Relaxed point defects in ErCu8Al4 (I4/mmm)

Each is one defect in a periodic cell, named by the atoms that it adds and removes. Nearby atoms may have rearranged, and its site needn't be the most stable one. Unless it was free, the lattice is the bulk crystal's, which may come from another functional.

One Er vacancy (Al16Cu32Er3), relaxed in r2SCAN:
51
Lattice="0 0 9.5156 -8.6408 0 -4.7578 0 -8.6408 4.7578" pbc="T T T"
Cu -6.739 0 -2.356
Cu -6.48 -2.161 -1.184
Cu -6.235 -4.322 0
Cu -4.319 -2.406 0
Al -5.59 0 0
Al -2.808 0 0
Cu -6.464 -6.464 1.2
Cu -6.48 -2.161 1.184
Cu -2.177 -2.177 1.2
Al -4.32 -7.328 2.379
Al -7.328 -4.32 2.379
Er -4.32 -4.32 2.379
Al -1.313 -4.32 2.379
Cu 0 -1.902 2.402
Al -4.32 -1.313 2.379
Cu -6.739 0 2.356
Cu -1.902 0 2.402
Cu -6.48 -6.48 3.574
Cu -2.177 -6.464 3.558
Cu -6.464 -2.177 3.558
Cu -2.161 -2.161 3.574
Cu -4.319 -6.235 4.758
Al 0 -5.833 4.758
Cu -6.235 -4.319 4.758
Cu -2.406 -4.322 4.758
Al 0 -3.051 4.758
Cu -4.322 -2.406 4.758
Al -5.833 0 4.758
Al -3.051 0 4.758
Er 0 0 4.758
Cu -6.48 -6.48 5.942
Cu -2.161 -2.161 5.942
Cu -2.177 -6.464 5.958
Cu -6.464 -2.177 5.958
Al -4.32 -7.328 7.137
Al -7.328 -4.32 7.137
Er -4.32 -4.32 7.137
Al -1.313 -4.32 7.137
Cu 0 -1.902 7.114
Al -4.32 -1.313 7.137
Cu -1.902 0 7.114
Cu 0 -6.739 7.16
Cu -6.464 -6.464 8.316
Cu -2.161 -6.48 8.332
Cu -2.177 -2.177 8.316
Cu -4.322 -6.235 9.516
Al 0 -5.59 9.516
Cu -2.406 -4.319 9.516
Al 0 -2.808 9.516
Cu -2.161 -6.48 10.7
Cu 0 -6.739 11.872

One Cu vacancy (Al16Cu31Er4), relaxed in r2SCAN:
51
Lattice="0 0 9.5156 -8.6408 0 -4.7578 0 -8.6408 4.7578" pbc="T T T"
Cu -8.632 -1.911 -2.37
Cu -6.737 0 -2.379
Cu -6.476 -2.21 -1.177
Cu -4.298 -2.328 0
Al -5.635 -0.009 0
Cu -6.476 -6.43 1.177
Cu -6.476 -2.21 1.177
Cu -2.145 -2.159 1.189
Al -4.328 -7.325 2.38
Cu -8.632 -6.73 2.37
Al -7.348 -4.32 2.374
Er -4.343 -4.32 2.357
Al -1.335 -4.32 2.384
Cu -8.632 -1.911 2.37
Al -4.328 -1.316 2.38
Cu -6.737 0 2.379
Cu -1.894 0 2.379
Cu -6.477 -6.474 3.56
Cu -2.169 -6.48 3.566
Cu -6.477 -2.166 3.56
Cu -2.169 -2.161 3.566
Er -8.634 -8.638 4.758
Al -2.994 -8.62 4.758
Cu -4.323 -6.207 4.758
Al -8.632 -5.632 4.758
Al -0.02 -5.637 4.758
Cu -6.21 -4.32 4.758
Cu -2.452 -4.32 4.758
Al -8.632 -3.009 4.758
Al -0.02 -3.003 4.758
Cu -4.323 -2.433 4.758
Er -8.634 -0.003 4.758
Al -2.994 -0.021 4.758
Cu -2.169 -6.48 5.95
Cu -2.169 -2.161 5.95
Cu -6.477 -6.474 5.955
Cu -6.477 -2.166 5.955
Al -4.328 -7.325 7.136
Cu -8.632 -6.73 7.146
Al -7.348 -4.32 7.141
Al -1.335 -4.32 7.132
Al -4.328 -1.316 7.136
Cu -1.894 0 7.137
Er -4.343 -4.32 7.158
Cu -2.145 -6.482 8.326
Cu -6.476 -6.43 8.339
Cu -2.145 -2.159 8.326
Al -5.635 -8.632 9.516
Cu -4.298 -6.313 9.516
Cu -2.462 -4.32 9.516
Cu -2.145 -6.482 10.705

One Al vacancy (Al15Cu32Er4), relaxed in r2SCAN:
51
Lattice="0 0 9.5156 -8.6408 0 -4.7578 0 -8.6408 4.7578" pbc="T T T"
Cu -8.637 -1.881 -2.384
Cu -6.705 0 -2.36
Cu -6.484 -2.156 -1.188
Al -8.63 -5.638 0
Cu -6.223 -4.315 0
Cu -4.315 -2.421 0
Al -5.603 0 0
Al -2.959 0 0
Cu -6.473 -6.466 1.194
Cu -6.484 -2.156 1.188
Cu -2.158 -2.158 1.192
Al -4.338 -7.328 2.384
Cu -8.637 -6.759 2.374
Al -7.329 -4.32 2.379
Er -4.318 -4.32 2.379
Al -1.316 -4.32 2.379
Cu -8.637 -1.881 2.384
Al -4.338 -1.313 2.373
Cu -6.705 0 2.36
Cu -1.889 0 2.374
Cu -6.484 -6.485 3.57
Cu -2.158 -6.482 3.566
Cu -6.473 -2.175 3.564
Cu -2.177 -2.146 3.572
Cu -4.315 -6.22 4.758
Cu -6.223 -4.326 4.758
Cu -2.388 -4.325 4.758
Al -8.63 -3.003 4.758
Al -0.004 -3 4.758
Cu -4.335 -2.459 4.758
Er -8.469 0 4.758
Al -3.156 0 4.758
Er -0.013 0 4.758
Cu -6.484 -6.485 5.946
Cu -2.158 -6.482 5.949
Cu -2.177 -2.146 5.944
Cu -6.473 -2.175 5.951
Al -4.338 -7.328 7.131
Cu -8.637 -6.759 7.141
Al -7.329 -4.32 7.137
Er -4.318 -4.32 7.137
Al -1.316 -4.32 7.137
Al -4.338 -1.313 7.142
Cu -1.889 0 7.141
Cu -6.473 -6.466 8.322
Cu -2.177 -6.495 8.33
Cu -2.158 -2.158 8.324
Cu -4.335 -6.182 9.516
Al -0.004 -5.641 9.516
Cu -2.388 -4.316 9.516
Cu -2.177 -6.495 10.702
